Relaxed structures: Cu(111) on N-ended TaN(0001) (tungsten carbide structure)

The metal film is strained to fit the substrate, and the learned potential PET-MAD placed it. DFT then relaxed the substrate's upper half and the film's two nearest planes, with the rest of the film rigid.

The substrate's slab alone (21 N and 21 Ta atoms), relaxed in r2SCAN+rVV10:
42
Lattice="1.4649 -7.6119 0 7.3246 -2.5373 0 0 0 25.8158" pbc="T T F"
Ta 4.399 -7.615 5.5
Ta 7.329 -7.615 5.5
Ta 2.934 -5.078 5.5
Ta 5.864 -5.078 5.5
Ta 1.469 -2.54 5.5
Ta 4.399 -2.54 5.5
Ta 0.004 -0.003 5.5
N 5.859 -8.457 6.962
N 1.464 -5.92 6.962
N 4.394 -5.92 6.962
N 7.324 -5.92 6.962
N 2.929 -3.382 6.962
N 5.859 -3.382 6.962
N 1.465 -0.845 6.962
Ta 4.395 -7.612 8.377
Ta 7.325 -7.612 8.377
Ta 2.93 -5.075 8.377
Ta 5.86 -5.075 8.377
Ta 1.465 -2.537 8.377
Ta 4.395 -2.537 8.377
Ta 0 0 8.377
N 5.86 -8.457 9.773
N 1.465 -5.92 9.773
N 4.395 -5.92 9.773
N 7.325 -5.92 9.773
N 2.93 -3.383 9.773
N 5.86 -3.383 9.773
N 1.465 -0.846 9.773
Ta 4.393 -7.612 11.345
Ta 7.323 -7.612 11.345
Ta 2.928 -5.074 11.345
Ta 5.858 -5.074 11.345
Ta 1.463 -2.537 11.345
Ta 4.393 -2.537 11.345
Ta 7.323 -2.537 11.345
N 5.854 -8.46 12.383
N 1.46 -5.922 12.383
N 4.389 -5.922 12.383
N 7.319 -5.922 12.383
N 2.925 -3.385 12.383
N 5.854 -3.385 12.383
N 1.46 -0.848 12.383

The strained film alone (36 Cu atoms), relaxed in r2SCAN+rVV10:
36
Lattice="1.4649 -7.6119 0 7.3246 -2.5373 0 0 0 25.8158" pbc="T T F"
Cu 6.414 -8.789 14.742
Cu 3.972 -7.943 14.742
Cu 1.531 -7.097 14.742
Cu 5.925 -6.252 14.742
Cu 3.484 -5.406 14.742
Cu 1.042 -4.56 14.742
Cu 5.437 -3.714 14.742
Cu 2.996 -2.869 14.742
Cu 0.554 -2.023 14.742
Cu 6.901 -7.379 16.742
Cu 4.46 -6.534 16.742
Cu 2.018 -5.688 16.742
Cu 6.413 -4.842 16.742
Cu 3.972 -3.996 16.742
Cu 1.53 -3.15 16.742
Cu 5.925 -2.305 16.742
Cu 3.483 -1.459 16.742
Cu 1.042 -0.613 16.742
Cu 7.877 -8.507 18.758
Cu 5.435 -7.661 18.758
Cu 2.994 -6.815 18.758
Cu 7.389 -5.969 18.758
Cu 4.947 -5.123 18.758
Cu 2.506 -4.278 18.758
Cu 6.9 -3.432 18.758
Cu 4.459 -2.586 18.758
Cu 2.017 -1.74 18.758
Cu 6.412 -8.788 20.814
Cu 3.97 -7.943 20.814
Cu 1.529 -7.097 20.814
Cu 5.924 -6.251 20.814
Cu 3.482 -5.405 20.814
Cu 1.041 -4.56 20.814
Cu 5.435 -3.714 20.814
Cu 2.994 -2.868 20.814
Cu 0.552 -2.022 20.814
